Relaxed structures from a DFT study of the aqueous cleavage of the Ga-O bond of Ga(OH)F(H2O)-OGa(OH)2(H2O) (a cluster model of Ga2O3) by H2O2 (keeping its O-O bond); 3 further explicit waters

They can include metastable forms and fragments. Learned potentials proposed many of the starting structures.

The reactants' complex (1 F, 2 Ga, 15 H and 11 O atoms, singlet), relaxed in B3LYP-D4 in a continuum of water:
29
pbc="F F F"
O 2.119 0.775 0.3
Ga 0.582 1.812 0.193
O -0.567 1.682 1.653
O 0.979 3.511 -0.364
O -0.392 0.817 -1.144
Ga -1.524 -0.725 -0.869
O -0.787 -1.776 0.585
O -2.553 0.372 0.56
F -0.499 -1.71 -2.146
O 2.089 -1.482 -2.315
O 2.237 -0.046 -2.307
O 1.807 -1.9 0.51
O -3.154 -1.053 -1.651
O -0.833 -0.665 2.968
H 2.874 1.23 0.7
H -0.691 2.524 2.116
H 2.345 0.178 -1.343
H 0.208 4.096 -0.312
H -0.897 -1.396 1.513
H -1.937 0.991 1.057
H -3.256 0.92 0.173
H 0.221 -1.906 0.502
H 0.215 0.624 -1.884
H 1.098 -1.595 -2.306
H 2.06 -2.064 -0.42
H 1.966 -0.925 0.595
H -3.038 -1.589 -2.449
H -0.039 -0.945 3.45
H -0.633 0.246 2.634

The products' complex (1 F, 2 Ga, 15 H and 11 O atoms, singlet), relaxed in B3LYP-D4 in a continuum of water:
29
pbc="F F F"
O 2.27 -2.397 -2.023
Ga 1.925 -1.157 -0.741
O 0.609 -1.975 0.41
O 3.172 -0.49 0.433
O 1.111 0.424 -1.435
Ga -0.303 1.201 1.821
O 0.653 2.05 0.482
O -1.942 0.706 1.112
F -0.503 2.305 3.257
O 0.577 -0.359 2.438
O 1.944 0.018 2.775
O -1.211 0.07 -2.509
O -2.436 2.134 -1.177
O -1.844 -1.549 -0.342
H 2.856 -2.054 -2.715
H 0.593 -1.446 1.278
H 0.946 1.12 -0.695
H 3.92 -1.091 0.563
H 1.492 2.412 0.807
H -2.654 0.735 1.77
H 0.214 0.281 -1.907
H -0.344 -1.929 0.069
H 2.44 -0.165 1.924
H -1.695 0.862 -2.166
H -1.531 -0.651 -1.924
H -3.393 2.21 -1.31
H -2.331 1.671 -0.308
H -2.547 -2.182 -0.13
H -1.987 -0.753 0.243

An intermediate (1 F, 2 Ga, 15 H and 11 O atoms, singlet), relaxed in B3LYP-D4 in a continuum of water:
29
pbc="F F F"
O -0.296 -1.919 -0.576
Ga -1.292 -0.433 -1.028
O -3.067 -0.594 -0.55
O -0.863 0.214 -2.706
O -0.681 0.937 0.192
Ga 0.783 0.755 1.404
O 2.225 -0.389 1.354
O 1.765 2.131 0.247
F 0.57 1.872 2.821
O -0.391 -0.721 2.383
O -0.128 -2.088 2.02
O -2.942 -0.625 2.126
O 2.358 -1.224 -1.248
O 1.551 1.31 -2.258
H 0.632 -1.797 -0.883
H -3.501 -1.36 -0.956
H -1.547 0.804 -3.057
H 0.636 1.001 -2.51
H 2.022 -1.216 1.818
H 1.723 1.884 -0.729
H 2.705 2.236 0.468
H -1.414 -0.632 2.305
H -0.2 -2.075 1.003
H -3.322 0.205 2.452
H -3.087 -0.617 1.138
H -0.729 1.825 -0.199
H 2.415 -0.933 -0.303
H 2.192 -0.388 -1.73
H 1.882 1.838 -3

An intermediate (1 F, 2 Ga, 15 H and 11 O atoms, singlet), relaxed in B3LYP-D4 in a continuum of water:
29
pbc="F F F"
O 1.281 -2.938 -0.166
Ga 1.008 -1.251 0.54
O 2.361 -0.423 1.484
O -0.649 -1.241 1.368
O 0.913 -0.04 -0.96
Ga -0.575 1.08 -1.396
O 0.389 2.729 -0.689
O -1.635 -0.514 -2.05
F -0.578 1.834 -3.055
O -1.816 1.359 0.011
O -2.594 0.172 0.316
O -0.326 -2.769 -2.341
O 1.576 2.211 1.558
O -0.991 2.066 2.508
H 2.207 -3.09 -0.409
H 2.504 -0.817 2.357
H -0.967 -2.144 1.516
H -1.129 -1.385 -2.147
H 0.927 2.545 0.16
H 1.754 0.438 -1.058
H -2.295 -0.647 -1.334
H -0.918 -3.537 -2.362
H -1.913 -0.402 0.791
H 0.281 -2.92 -1.566
H 0.723 2.162 2.055
H 1.916 1.28 1.559
H 0.988 3.147 -1.328
H -1.304 1.825 1.599
H -1.138 1.269 3.039

A reactant or product on its own (1 F, 1 Ga, 4 H and 4 O atoms, singlet), relaxed in B3LYP-D4 in a continuum of water:
10
pbc="F F F"
O 1.513 1.548 -0.303
O 0.356 1.448 0.58
Ga -0.689 0.048 -0.056
O -2.091 -0.487 0.96
O 0.531 -1.511 -0.247
F -1.126 0.237 -1.798
H 1.296 2.332 -0.838
H -1.946 -0.313 1.903
H 1.334 -1.365 -0.781
H 0.82 -1.937 0.58
